Relaxed point defects in Al2In2SbAs3 (C2)

Each is one defect in a periodic cell, named by the atoms that it adds and removes. Nearby atoms may have rearranged, and its site needn't be the most stable one. Unless it was free, the lattice is the bulk crystal's, which may come from another functional.

One interstitial H atom (Al12As18HIn12Sb6, charge +1), loosely relaxed in r2SCAN+rVV10:
49
Lattice="-6.6889 -8.9758 0.0303 6.6889 -8.9758 -0.0303 -5.402 0 10.7019" pbc="T T T"
Al 4.669 -9.164 0.579
Al -2.107 -12.017 0.675
Al -2.092 -6.049 0.699
As 2.716 -7.676 0.944
As -3.93 -10.458 1.198
As -3.947 -4.507 1.202
H 3.379 -6.697 1.872
In 0.681 -14.914 2.042
In 0.693 -2.895 2.01
In 0.629 -8.928 2.108
As -1.287 -13.255 2.634
As -1.336 -1.351 2.64
As -1.337 -7.303 2.665
In -3.34 -8.9 3.26
In -3.341 -2.936 3.25
In -3.256 -14.543 3.728
As 1.298 -10.48 4.128
As -5.418 -7.498 4.117
As 1.168 -4.414 4.151
Al -0.551 -12.017 4.626
Al -7.247 -9.052 4.611
Al -0.604 -6.071 4.641
Sb -2.687 -10.639 5.319
Sb -2.698 -4.643 5.338
Sb -2.679 -16.654 5.36
Al 1.873 -9.047 6.042
Al -4.803 -6.068 6.018
Al -4.821 -11.982 6.091
As 0.041 -7.491 6.533
As -6.645 -4.523 6.534
As -6.66 -10.437 6.567
In -2.021 -14.885 7.436
In -2.022 -8.921 7.39
In -2.025 -2.905 7.39
As -4.052 -13.305 7.999
As -4.044 -7.34 7.957
As -4.038 -1.339 8.009
In -6.063 -14.877 8.602
In -6.062 -8.881 8.626
In -6.024 -2.962 8.579
As -1.423 -10.553 9.396
As -1.434 -4.484 9.447
As -8.128 -7.484 9.507
Al -3.293 -6.034 9.863
Al -3.286 -12.063 9.962
Al -9.975 -9.043 9.988
Sb -5.393 -16.611 10.66
Sb -5.375 -10.624 10.684
Sb -5.375 -4.66 10.682

One interstitial H atom (Al12As18HIn12Sb6, charge -1), loosely relaxed in r2SCAN+rVV10:
49
Lattice="-6.6889 -8.9758 0.0303 6.6889 -8.9758 -0.0303 -5.402 0 10.7019" pbc="T T T"
Sb -0.018 -10.628 0.012
Sb 0.014 -4.643 0.03
Sb 0.021 -16.559 0.056
Al -2.159 -12.022 0.693
Al 4.603 -9.014 0.7
Al -2.112 -6.036 0.742
As 2.749 -13.437 1.198
As -3.961 -10.443 1.244
As 2.724 -7.485 1.187
In 0.64 -8.871 2.065
In 0.68 -2.906 2.093
In 0.682 -14.796 2.185
As -1.457 -13.316 2.606
As -1.369 -7.299 2.708
As -1.334 -1.32 2.68
In -3.419 -14.885 3.281
In -3.379 -2.878 3.302
In -3.329 -8.953 3.38
H 1.074 -13.344 3.965
As 1.28 -10.384 4.132
As -5.45 -13.447 4.194
As -5.416 -7.513 4.193
Al -0.178 -12.355 4.483
Al -7.268 -9.044 4.676
Al -0.6 -6.033 4.667
Sb -2.487 -10.788 5.298
Sb -2.676 -16.582 5.367
Sb -2.707 -4.625 5.364
Al -4.717 -11.989 6.06
Al 1.893 -8.995 6.06
Al -4.831 -6.022 6.082
As -6.61 -10.468 6.58
As 0.033 -7.462 6.578
As -6.658 -4.503 6.704
In -2.048 -8.957 7.351
In -2.013 -2.896 7.405
In -2.049 -14.875 7.473
As -4.06 -13.282 8.045
As -4.023 -7.334 8.011
As -4.039 -1.315 8.036
In -6.052 -8.878 8.642
In -6.073 -14.864 8.668
In -6.064 -2.874 8.697
As -1.459 -10.437 9.498
As -8.139 -7.487 9.542
As -1.474 -4.475 9.462
Al -3.288 -12.019 9.998
Al -10.006 -9.023 10.036
Al -3.295 -6.058 9.969

One interstitial H atom (Al12As18HIn12Sb6, atomic moments summing to 0.5 μB), loosely relaxed in r2SCAN+rVV10:
49
Lattice="-6.6889 -8.9758 0.0303 6.6889 -8.9758 -0.0303 -5.402 0 10.7019" pbc="T T T"
Sb 0.071 -4.677 0.012
Al 4.669 -9.167 0.578
Al -2.113 -12.076 0.701
Al -2.075 -6.035 0.723
As 2.653 -7.829 0.793
As -3.92 -10.483 1.211
As -3.927 -4.487 1.224
H 3.019 -6.673 1.907
In 0.677 -14.885 2.041
In 0.618 -8.978 2.044
In 0.702 -2.913 2.072
As -1.323 -1.335 2.645
As -1.257 -13.232 2.684
As -1.305 -7.306 2.672
In -3.319 -8.902 3.262
In -3.336 -2.904 3.27
In -3.348 -14.584 3.499
As 1.312 -10.438 4.137
As -5.413 -7.502 4.091
As -5.514 -13.347 4.267
Al -0.517 -11.999 4.639
Al -7.271 -9.022 4.625
Al -0.578 -6.052 4.648
Sb -2.672 -16.571 5.324
Sb -2.669 -10.639 5.33
Sb -2.69 -4.643 5.34
Al 1.931 -9.008 6.043
Al -4.803 -6.071 5.985
Al -4.817 -11.944 6.135
As 0.059 -7.486 6.541
As -6.615 -4.513 6.538
As -6.669 -10.403 6.586
In -2.007 -14.871 7.409
In -2.005 -8.922 7.4
In -2.007 -2.912 7.407
As -4.06 -7.354 7.911
As -4.031 -13.295 8.016
As -4.017 -1.332 8.016
In -6.044 -14.877 8.611
In -6.078 -8.863 8.647
In -5.984 -2.982 8.597
As -1.385 -10.573 9.39
As -8.131 -7.454 9.526
As -1.447 -4.526 9.457
Al -3.297 -6.102 9.835
Al -3.268 -12.053 9.974
Al -9.954 -9.044 10.006
Sb -5.381 -16.615 10.672
Sb -5.421 -10.678 10.652
